Relaxed structures from a DFT study of an O vacancy near the interface of amorphous HfO2 on amorphous In3GaZn2O8

They can include metastable forms and reference structures, such as a clean host or a free molecule. Learned potentials proposed many of the starting structures, and made any amorphous part.

A reaction's end (Ga10HHf40In30O159Zn20, charge +1), relaxed in r2SCAN:
260
Lattice="11 0 0 0 11 0 0 0 26.6804" pbc="T T T"
O 5.238 3.315 0.009
In 1.69 9.37 0.318
O 4.383 5.84 0.374
O 5.09 0.058 0.557
In 9.732 1.783 0.652
Ga 0.882 4.097 0.725
O 3.449 8.328 0.696
O 10.602 5.457 0.895
Zn 4.726 1.852 1.143
O 0.36 7.896 1.141
O 7.107 5.303 1.386
Zn 6.909 7.314 1.472
O 7.682 9.862 1.479
O 8.845 7.282 1.572
In 9.637 9.242 1.803
Zn 7.081 0.622 1.925
O 0.388 2.658 1.862
Zn 5.68 4.174 1.932
O 0.501 10.349 1.913
O 1.929 5.05 2.029
In 4.78 9.526 1.961
In 3.609 6.568 2.127
In 1.627 1.059 2.348
In 8.908 5.021 2.432
Ga 0.677 6.472 2.359
O 3.402 2.156 2.545
O 6.323 2.355 2.464
O 9.05 1.185 2.641
O 5.37 7.645 2.747
H 9.009 2.12 2.945
O 2.967 10.395 2.922
O 2.051 7.398 3.239
O 4.619 5.018 3.345
Zn 3.025 3.874 3.395
O 5.718 10.763 3.496
O 10.502 6.091 3.72
In 1.38 9.244 3.747
Zn 4.105 0.753 3.883
O 10.104 9.247 3.924
In 10.913 3.682 4.042
Zn 6.82 2.14 4.229
O 0.586 1.339 4.282
O 7.881 5.596 4.286
In 9.795 0.26 4.623
In 5.739 6.492 4.632
In 9.144 7.409 4.692
O 1.817 3.946 4.873
O 7.182 8.071 4.852
O 7.825 0.652 5.064
In 6.532 9.905 5.319
O 3.415 1.356 5.508
O 3.778 6.878 5.636
O 9.726 3.64 5.714
O 1.746 9.238 5.769
O 6.951 3.042 5.862
Ga 8.017 4.604 5.895
In 1.461 1.265 6.258
In 2.563 5.279 6.31
O 4.617 9.714 6.258
O 6.241 5.48 6.382
O 10.612 0.087 6.547
Ga 3.278 8.429 6.501
O 9.802 7.966 6.577
Ga 4.148 0.383 6.926
Zn 5.409 3.568 6.996
Zn 0.238 9.183 7
In 7.526 1.339 7.175
O 7.322 10.264 7.243
O 5.446 1.524 7.468
O 8.736 5.301 7.494
O 0.931 5.563 7.496
O 3.741 4.227 7.595
In 10.514 4 7.724
O 2.619 0.294 7.903
O 0.807 2.298 7.97
Ga 9.092 7.041 7.962
O 9.04 2.321 8.134
Zn 6.307 6.047 8.193
O 2.798 8.08 8.25
In 10.303 0.595 8.604
O 7.487 7.518 8.793
O 6.276 4.073 8.857
O 0.434 9.758 8.87
Zn 1.424 6.733 9.004
In 6.956 9.606 9.138
O 10.365 7.021 9.304
Zn 2.092 1.94 9.389
Zn 5.331 1.247 9.481
In 2.574 9.775 9.528
In 4.273 4.454 9.648
O 4.881 10.322 9.629
O 7.222 1.184 9.663
O 8.993 10.021 9.744
In 7.976 3.377 9.788
O 10.014 4.241 9.837
O 3.941 2.426 9.916
O 5.232 6.425 9.857
O 2.602 5.657 10.264
Ga 10.459 8.796 10.272
O 10.391 1.192 10.556
O 1.311 8.037 10.696
O 2.275 0.436 10.75
Ga 9.776 5.911 10.809
In 6.979 7.041 11.038
In 3.73 7.197 11.137
In 8.468 0.553 11.237
O 1.622 2.953 11.217
O 7.984 5.245 11.197
O 6.586 9.067 11.198
O 9.133 7.659 11.358
In 10.57 3.025 11.619
Ga 5.092 10.103 11.608
O 3.48 9.142 11.687
O 8.447 2.669 11.78
Zn 0.735 0.38 11.868
In 3.532 1.908 11.951
O 4.043 4.077 12.082
In 2.003 4.786 12.126
O 10.786 9.686 12.089
O 5.413 0.878 12.221
O 10.847 5.237 12.202
O 5.372 6.759 12.565
In 1.352 8.366 12.79
Zn 8.053 4.203 12.928
O 8.041 10.685 13.035
In 9.128 8.798 13.126
O 10.815 1.516 13.174
O 2.567 6.589 13.204
Ga 4.973 5.091 13.269
O 2.606 0.983 13.585
O 5.209 9.85 13.688
O 6.39 4.089 13.8
O 10.72 7.517 13.89
O 1.233 3.936 13.981
Zn 5.877 8.043 13.996
O 7.724 7.679 14.072
Hf 6.371 0.418 14.214
Zn 3.386 10.357 14.34
O 9.206 4.596 14.424
Hf 10.986 5.606 14.396
Zn 9.796 0.719 14.691
Hf 1.194 2.038 14.701
O 2.241 8.765 14.701
O 4.317 5.284 15.008
O 5.214 1.93 15.094
Hf 3.157 6.984 15.35
O 8.095 0.434 15.391
O 0.502 10.945 15.381
Zn 8.303 6.696 15.564
O 10.448 2.419 15.68
O 4.915 7.971 15.684
Hf 5.83 3.896 15.773
O 1.508 5.92 15.846
O 2.491 2.37 16.226
O 5.879 10.755 16.172
O 10.019 5.953 16.27
O 3.142 10.71 16.292
O 7.5 2.806 16.375
Hf 9.274 3.86 16.432
O 6.96 5.45 16.389
Hf 1.384 9.729 16.647
Hf 4.363 1.194 16.838
O 7.675 7.945 17.04
Hf 5.851 8.936 17.196
Hf 7.824 0.922 17.313
O 2.557 7.818 17.306
O 4.665 3.425 17.355
O 10.844 8.288 17.362
O 0.185 4.116 17.589
O 9.524 10.681 17.639
Hf 0.683 6.418 17.668
Hf 2.072 3.32 17.907
O 9.282 2.08 18.226
O 8.656 4.643 18.22
O 5.975 1.278 18.297
Hf 9.082 8.807 18.314
Hf 7.105 6.018 18.35
O 5.346 7.382 18.425
O 4.534 9.9 18.53
O 7.273 10.035 18.515
O 1.34 10.655 18.465
O 3.403 1.872 18.669
O 2.234 5.186 18.725
O 0.941 2.129 19.108
Hf 10.536 0.554 19.2
Hf 3.62 8.134 19.31
Hf 5.268 2.992 19.42
Hf 10.1 3.668 19.411
O 6.022 4.812 19.371
O 10.72 5.863 19.507
O 8.391 7.186 19.476
O 1.507 7.702 19.715
O 10.059 9.475 19.98
Hf 5.968 10.712 20.031
Hf 2.561 0.643 20.066
O 6.873 2.418 20.468
Hf 1.57 5.766 20.64
O 4.576 1.043 20.714
O 9.872 1.923 20.672
O 8.779 4.499 20.726
O 3.653 6.606 20.66
O 2.786 9.674 20.705
O 5.189 9.061 20.923
O 0.697 0.164 20.981
O 0.542 3.976 21.018
O 4.32 3.683 21.13
Hf 9.35 6.351 21.118
Hf 0.762 9.055 21.154
O 7.409 10.7 21.388
O 2.363 1.903 21.694
Hf 7.538 3.471 21.935
O 0.158 6.97 21.881
Hf 0.376 2.114 22.03
O 8.058 7.616 22.06
Hf 4.437 5.484 22.189
O 6.452 5.174 22.369
O 2.316 5.617 22.543
Hf 4.202 2.148 22.624
Hf 3.989 9.108 22.557
Hf 8.245 9.52 22.637
O 2.027 8.555 22.801
O 10.267 9.374 22.756
O 4.24 0.024 23.091
O 8.897 5.385 23.061
O 6.255 2.336 23.225
O 8.985 2.588 23.188
O 4.913 7.329 23.241
O 4.133 4.059 23.646
O 0.696 0.653 23.682
O 0.543 3.232 23.747
Hf 7.261 6.592 23.733
Hf 1.425 6.875 23.821
O 7.277 8.649 24.245
O 8.694 10.893 24.227
Hf 9.833 4.174 24.422
Hf 7.611 1.672 24.576
O 3.329 1.849 24.556
Hf 10.615 10.198 24.608
O 3.873 9.172 24.795
O 6.21 0.183 24.934
O 10.972 5.905 24.857
O 5.809 5.807 25.042
O 2.896 6.318 25.055
Hf 4.191 0.09 25.219
Hf 1.308 1.879 25.219
O 0.67 8.489 25.232
O 8.133 3.473 25.407
O 8.414 6.293 25.459
Hf 3.923 4.395 25.609
Hf 4.564 7.421 25.622
Hf 7.389 9.865 26.037
O 10.915 0.548 26.119
O 10.707 3.166 26.091
O 9.35 9.112 26.131
Zn 7.043 4.821 26.22
O 2.241 3.532 26.278
Hf 10.054 7.084 26.316
O 2.427 0.267 26.366
O 7.965 0.987 26.582
O 6.096 8.382 26.666

A reaction's end (Ga10HHf40In30O159Zn20, charge +1), relaxed in r2SCAN:
260
Lattice="11 0 0 0 11 0 0 0 26.6804" pbc="T T T"
O 5.23 3.345 0.016
O 4.317 5.851 0.345
In 1.702 9.346 0.292
O 5.019 0.041 0.519
O 3.456 8.345 0.728
In 9.582 1.895 0.83
Ga 0.843 4.131 0.756
O 10.536 5.477 0.894
Zn 4.831 1.837 1.14
O 0.403 7.862 1.134
O 7.011 5.474 1.346
Zn 6.914 7.509 1.473
O 7.414 9.706 1.462
O 8.879 7.393 1.68
In 9.561 9.476 1.813
Zn 5.733 4.185 1.917
O 0.615 10.297 1.908
Zn 7.177 0.548 2.036
O 0.394 2.783 2.049
H 8.894 3.385 2.045
O 1.948 5.084 1.994
In 4.798 9.577 1.99
In 3.618 6.604 2.126
In 1.666 1.056 2.245
In 8.845 5.231 2.278
O 6.383 2.355 2.43
Ga 0.696 6.474 2.362
O 9.175 0.582 2.478
O 3.433 2.153 2.506
O 5.345 7.698 2.772
O 3.025 10.42 2.963
Zn 3.114 3.888 3.315
O 4.672 5.052 3.314
O 2.038 7.365 3.312
O 5.75 10.825 3.532
O 10.515 5.814 3.636
In 1.421 9.256 3.72
Zn 4.11 0.797 3.909
O 10.18 9.172 3.907
In 0.143 3.587 4.089
Zn 6.888 2.119 4.188
O 7.915 5.564 4.205
O 0.682 1.311 4.274
In 9.834 0.275 4.512
In 5.765 6.518 4.606
In 9.2 7.365 4.597
O 1.996 4.009 4.843
O 7.246 8.065 4.798
O 7.874 0.651 5.042
In 6.587 9.892 5.301
O 9.748 3.544 5.548
O 3.454 1.345 5.562
O 3.827 6.92 5.637
O 6.98 3.036 5.823
Ga 8.058 4.577 5.813
O 1.792 9.351 5.767
In 1.504 1.024 6.263
In 2.65 5.308 6.32
O 6.315 5.497 6.336
O 4.687 9.706 6.278
O 10.574 0.029 6.493
O 9.87 7.848 6.501
Ga 3.305 8.468 6.495
Zn 0.22 9.14 6.946
Ga 4.229 0.374 6.956
Zn 5.469 3.557 6.991
In 7.58 1.324 7.126
O 7.376 10.248 7.226
O 8.836 5.223 7.392
O 5.516 1.53 7.48
O 0.977 5.489 7.474
O 3.835 4.276 7.603
In 10.569 3.919 7.669
O 2.698 0.228 7.932
O 0.847 2.203 7.917
Ga 9.136 6.962 7.905
O 9.089 2.307 8.08
Zn 6.296 6.041 8.158
O 2.798 8.051 8.221
In 10.312 0.558 8.575
O 7.539 7.467 8.74
O 6.325 4.082 8.844
O 0.441 9.724 8.821
Zn 1.443 6.69 8.983
In 6.994 9.557 9.11
O 10.392 6.986 9.266
Zn 2.121 1.899 9.365
Zn 5.396 1.241 9.498
In 2.582 9.726 9.536
O 4.96 10.312 9.608
O 7.286 1.214 9.657
In 4.315 4.433 9.661
O 9.011 10.004 9.73
In 8.018 3.356 9.766
O 10.045 4.214 9.799
O 5.258 6.422 9.841
O 3.971 2.4 9.899
Ga 10.47 8.769 10.241
O 2.625 5.64 10.256
O 10.412 1.173 10.528
O 2.287 0.407 10.74
O 1.317 8.029 10.679
Ga 9.801 5.881 10.78
In 7.002 7.008 11.023
In 3.754 7.167 11.144
In 8.497 0.539 11.236
O 1.647 2.933 11.196
O 8.013 5.22 11.183
O 6.632 9.037 11.189
O 9.16 7.633 11.325
In 10.595 3.005 11.601
O 3.518 9.126 11.63
Ga 5.135 10.081 11.585
O 8.481 2.658 11.775
Zn 0.744 0.359 11.857
In 3.54 1.881 11.937
O 4.065 4.063 12.068
In 2.019 4.765 12.12
O 10.787 9.669 12.069
O 5.431 0.863 12.203
O 10.864 5.215 12.181
O 5.395 6.739 12.558
In 1.343 8.342 12.778
Zn 8.059 4.178 12.922
O 8.055 10.681 13.037
In 9.124 8.778 13.096
O 10.821 1.494 13.164
O 2.581 6.58 13.183
Ga 4.984 5.076 13.269
O 2.613 0.975 13.582
O 5.213 9.84 13.678
O 6.398 4.073 13.802
O 10.714 7.491 13.867
O 1.234 3.917 13.968
Zn 5.878 8.03 13.996
O 7.727 7.671 14.063
Hf 6.365 0.415 14.218
Zn 3.386 10.347 14.342
O 9.206 4.581 14.421
Hf 10.981 5.583 14.385
Zn 9.782 0.71 14.683
Hf 1.188 2.017 14.702
O 2.239 8.758 14.678
O 4.313 5.283 14.999
O 5.204 1.925 15.095
Hf 3.145 6.986 15.348
O 8.081 0.441 15.396
O 0.488 10.938 15.385
Zn 8.297 6.705 15.57
O 10.439 2.417 15.677
O 4.904 7.969 15.68
Hf 5.822 3.894 15.778
O 1.497 5.911 15.839
O 2.472 2.369 16.233
O 5.862 10.76 16.177
O 10.009 5.953 16.262
O 3.123 10.712 16.292
O 7.489 2.808 16.386
Hf 9.266 3.859 16.438
O 6.947 5.455 16.385
Hf 1.37 9.736 16.672
Hf 4.346 1.2 16.848
O 7.657 7.951 17.043
Hf 5.828 8.939 17.201
Hf 7.803 0.925 17.322
O 2.522 7.827 17.295
O 4.654 3.416 17.352
O 10.815 8.294 17.376
O 0.157 4.118 17.597
Hf 0.66 6.423 17.659
O 9.5 10.694 17.66
Hf 2.043 3.325 17.911
O 9.257 2.089 18.247
O 8.637 4.654 18.224
O 5.957 1.285 18.317
Hf 7.085 6.026 18.348
Hf 9.055 8.818 18.33
O 5.32 7.395 18.433
O 4.506 9.913 18.525
O 7.242 10.036 18.519
O 1.305 10.672 18.48
O 3.376 1.883 18.679
O 2.206 5.192 18.726
O 0.914 2.145 19.127
Hf 10.503 0.574 19.227
Hf 3.608 8.155 19.346
Hf 5.244 3.007 19.44
Hf 10.07 3.685 19.431
O 5.99 4.823 19.351
O 10.696 5.881 19.508
O 8.362 7.197 19.484
O 1.494 7.728 19.736
O 10.016 9.493 20.008
Hf 5.924 10.721 20.031
Hf 2.522 0.679 20.091
O 6.84 2.458 20.505
Hf 1.544 5.79 20.64
O 4.541 1.06 20.731
O 9.845 1.949 20.703
O 8.747 4.516 20.745
O 3.633 6.609 20.669
O 2.744 9.71 20.726
O 5.126 9.067 20.919
O 0.659 0.193 21.009
O 0.507 4.001 21.041
O 4.297 3.709 21.149
Hf 9.316 6.367 21.128
Hf 0.726 9.084 21.18
O 7.371 10.71 21.372
O 2.321 1.937 21.721
O 0.117 6.995 21.888
Hf 7.5 3.511 21.978
Hf 0.337 2.155 22.072
O 8.045 7.641 22.07
Hf 4.404 5.509 22.22
O 6.421 5.229 22.368
O 2.27 5.642 22.544
Hf 3.931 9.146 22.573
Hf 8.244 9.555 22.625
Hf 4.163 2.176 22.652
O 1.983 8.573 22.814
O 10.254 9.425 22.798
O 4.186 0.053 23.107
O 8.855 5.399 23.1
O 6.212 2.386 23.267
O 8.929 2.631 23.25
O 4.848 7.383 23.269
O 0.643 0.693 23.735
O 4.073 4.077 23.656
O 0.474 3.269 23.805
Hf 7.242 6.637 23.761
Hf 1.365 6.889 23.817
O 7.283 8.695 24.225
O 8.635 10.94 24.236
Hf 9.777 4.214 24.497
Hf 7.556 1.709 24.636
O 3.272 1.882 24.585
Hf 10.536 10.276 24.677
O 3.75 9.203 24.828
O 6.135 0.22 24.923
O 10.924 5.95 24.891
O 5.755 5.814 25
O 2.818 6.306 25.048
Hf 4.116 0.12 25.239
O 0.588 8.532 25.248
Hf 1.225 1.911 25.283
O 8.093 3.505 25.489
O 8.388 6.357 25.497
Hf 3.87 4.389 25.627
Hf 4.491 7.425 25.602
Hf 7.291 9.89 26.025
O 10.812 0.632 26.192
O 10.663 3.184 26.193
Zn 6.975 4.887 26.211
O 9.295 9.192 26.222
O 2.201 3.524 26.333
Hf 10.052 7.172 26.345
O 2.353 0.325 26.432
O 6.057 8.329 26.534
O 7.89 0.973 26.627

A reaction's end (Ga10HHf40In30O159Zn20, charge +1), relaxed in r2SCAN:
260
Lattice="11 0 0 0 11 0 0 0 26.6804" pbc="T T T"
O 5.253 3.296 -0.002
In 1.756 9.13 0.192
O 4.312 5.751 0.383
O 5.07 10.988 0.488
In 9.609 1.672 0.627
Ga 0.784 4.106 0.728
O 3.547 8.259 0.698
O 10.364 5.295 0.884
O 0.57 7.531 0.923
Zn 4.98 1.785 1.149
O 7.103 5.311 1.407
Zn 6.955 7.353 1.434
O 7.421 9.686 1.463
O 8.918 7.355 1.595
O 0.51 2.371 1.71
In 9.558 9.438 1.798
O 0.654 10.048 1.773
In 1.924 0.764 1.913
Zn 5.651 4.184 1.95
In 4.933 9.482 1.954
O 1.798 4.974 2.103
In 3.616 6.546 2.146
Zn 7.224 0.498 2.162
O 9.224 0.604 2.398
O 6.533 2.386 2.404
In 8.902 5.198 2.44
Ga 0.752 6.529 2.439
O 3.491 2.102 2.453
H 0.2 2.459 2.633
O 5.413 7.573 2.741
O 3.161 10.297 2.888
O 2.107 7.462 3.265
Zn 2.976 3.745 3.393
O 4.557 4.965 3.363
O 5.797 10.808 3.512
O 10.531 6.219 3.772
In 1.436 9.384 3.779
Zn 4.117 0.741 3.871
O 10.117 9.238 3.89
O 0.942 0.738 4.088
Zn 6.987 2.264 4.191
In 10.84 4.061 4.223
O 7.926 5.638 4.316
In 9.902 0.318 4.467
In 5.732 6.517 4.644
In 9.134 7.531 4.722
O 1.814 3.856 4.95
O 7.158 8.113 4.869
O 7.938 0.729 5.004
In 6.584 9.976 5.336
O 3.524 1.439 5.495
O 3.809 6.879 5.664
O 1.782 9.184 5.799
O 6.992 3.099 5.858
O 9.715 3.787 5.868
Ga 8.005 4.698 5.987
In 1.524 1.325 6.144
In 2.613 5.268 6.331
O 4.652 9.746 6.255
O 6.248 5.521 6.397
O 10.645 0.204 6.475
Ga 3.322 8.441 6.528
O 9.799 8.037 6.607
Ga 4.198 0.426 6.917
Zn 5.433 3.557 7.014
Zn 0.245 9.274 6.959
In 7.615 1.393 7.119
O 7.4 10.325 7.226
O 5.525 1.537 7.466
O 0.967 5.619 7.486
O 3.772 4.222 7.621
O 8.691 5.384 7.61
In 10.551 4.068 7.808
O 2.649 0.347 7.858
O 0.857 2.349 7.911
Ga 9.091 7.131 8.003
O 9.069 2.367 8.169
Zn 6.358 6.074 8.221
O 2.884 8.102 8.294
In 10.381 0.662 8.567
O 7.479 7.609 8.809
O 0.472 9.806 8.838
O 6.296 4.086 8.863
Zn 1.451 6.791 8.998
In 6.993 9.705 9.143
Zn 2.138 1.977 9.337
O 10.389 7.067 9.317
Zn 5.377 1.298 9.479
In 2.611 9.833 9.498
O 4.901 10.372 9.619
O 7.255 1.169 9.682
In 4.299 4.485 9.672
O 9.045 10.057 9.736
In 7.995 3.405 9.8
O 3.971 2.454 9.913
O 10.042 4.285 9.872
O 5.26 6.442 9.865
O 2.617 5.698 10.264
Ga 10.494 8.848 10.264
O 10.437 1.238 10.534
O 2.293 0.483 10.72
O 1.328 8.086 10.694
Ga 9.787 5.96 10.827
In 6.995 7.1 11.043
In 3.745 7.253 11.098
In 8.534 0.579 11.239
O 1.646 2.996 11.207
O 7.991 5.289 11.195
O 6.606 9.127 11.203
O 9.143 7.701 11.363
In 10.599 3.059 11.632
Ga 5.105 10.148 11.599
O 3.497 9.185 11.681
O 8.473 2.702 11.777
Zn 0.765 0.409 11.855
In 3.533 1.94 11.945
O 4.056 4.113 12.074
In 2.017 4.826 12.128
O 10.801 9.724 12.09
O 5.411 0.914 12.232
O 10.861 5.282 12.212
O 5.369 6.801 12.559
In 1.354 8.39 12.791
Zn 8.049 4.235 12.917
O 8.068 10.729 13.039
In 9.136 8.832 13.133
O 10.809 1.527 13.162
O 2.559 6.616 13.22
Ga 4.984 5.131 13.261
O 2.587 0.996 13.568
O 5.209 9.88 13.695
O 6.388 4.109 13.791
O 10.719 7.548 13.899
O 1.221 3.95 13.974
Zn 5.872 8.073 13.998
O 7.721 7.71 14.067
Hf 6.367 0.442 14.214
Zn 3.379 10.38 14.338
O 9.199 4.624 14.416
Hf 10.982 5.63 14.396
Zn 9.775 0.727 14.675
Hf 1.175 2.051 14.695
O 2.235 8.786 14.707
O 4.31 5.301 14.998
O 5.193 1.942 15.085
Hf 3.145 6.996 15.348
O 8.083 0.43 15.398
O 0.482 10.959 15.38
Zn 8.286 6.711 15.556
O 10.422 2.431 15.663
O 4.9 7.987 15.68
Hf 5.811 3.902 15.762
O 1.496 5.929 15.853
O 2.469 2.381 16.223
O 5.865 10.776 16.184
O 10.002 5.969 16.272
O 3.124 10.725 16.295
O 7.479 2.806 16.364
Hf 9.249 3.872 16.417
O 6.949 5.452 16.377
Hf 1.366 9.74 16.641
Hf 4.344 1.211 16.837
O 7.643 7.949 17.038
Hf 5.822 8.947 17.202
Hf 7.792 0.919 17.313
O 4.653 3.423 17.348
O 2.539 7.826 17.313
O 10.823 8.295 17.362
O 0.152 4.113 17.582
O 9.492 10.678 17.639
Hf 0.659 6.426 17.669
Hf 2.032 3.317 17.907
O 9.251 2.072 18.228
O 8.626 4.638 18.21
O 5.941 1.279 18.304
Hf 7.076 6.017 18.341
Hf 9.053 8.803 18.308
O 5.317 7.381 18.424
O 4.503 9.894 18.542
O 7.242 10.034 18.524
O 1.31 10.658 18.464
O 3.37 1.878 18.674
O 2.207 5.176 18.728
O 0.901 2.128 19.109
Hf 10.501 0.547 19.201
Hf 3.591 8.126 19.312
Hf 5.235 2.994 19.421
Hf 10.062 3.658 19.402
O 5.996 4.809 19.367
O 10.687 5.848 19.5
O 8.367 7.177 19.465
O 1.469 7.686 19.711
O 10.02 9.468 19.981
Hf 5.931 10.714 20.039
Hf 2.522 0.64 20.067
O 6.83 2.401 20.47
Hf 1.533 5.753 20.636
O 4.528 1.031 20.729
O 9.83 1.913 20.676
O 8.729 4.479 20.714
O 3.62 6.606 20.678
O 2.744 9.666 20.706
O 5.151 9.061 20.94
O 0.66 0.159 20.981
O 0.492 3.967 21.025
O 4.286 3.674 21.135
Hf 9.311 6.324 21.109
Hf 0.727 9.043 21.152
O 7.373 10.692 21.391
O 2.311 1.908 21.698
Hf 7.495 3.458 21.937
O 0.114 6.939 21.882
Hf 0.324 2.115 22.033
O 8.011 7.571 22.048
Hf 4.393 5.465 22.201
O 6.406 5.156 22.373
O 2.27 5.574 22.534
Hf 4.144 2.132 22.632
Hf 3.934 9.087 22.559
Hf 8.225 9.481 22.601
O 10.241 9.358 22.735
O 1.989 8.5 22.784
O 4.133 0.004 23.104
O 8.852 5.344 23.058
O 6.194 2.317 23.217
O 8.917 2.576 23.206
O 4.872 7.321 23.273
O 4.067 4.026 23.645
O 0.666 0.633 23.677
Hf 7.225 6.554 23.749
O 0.455 3.217 23.78
Hf 1.363 6.819 23.81
O 7.309 8.606 24.228
O 8.654 10.862 24.197
Hf 9.729 4.173 24.483
Hf 7.546 1.62 24.552
O 3.275 1.843 24.608
Hf 10.563 10.189 24.599
O 3.762 9.138 24.835
O 6.138 0.11 24.851
O 10.934 5.86 24.892
O 5.757 5.736 25.033
O 2.836 6.256 25.047
Hf 4.135 0.06 25.231
Hf 1.222 1.885 25.205
O 0.6 8.466 25.163
O 8.069 3.389 25.455
O 8.386 6.179 25.457
Hf 3.865 4.319 25.618
Hf 4.513 7.35 25.61
Hf 7.306 9.824 26.009
O 10.883 0.525 26.097
O 10.628 3.096 26.141
Zn 6.962 4.749 26.242
O 9.316 9.12 26.196
O 2.154 3.518 26.311
Hf 10.01 7.065 26.349
O 2.393 0.235 26.472
O 7.866 0.882 26.542
O 6.106 8.238 26.547
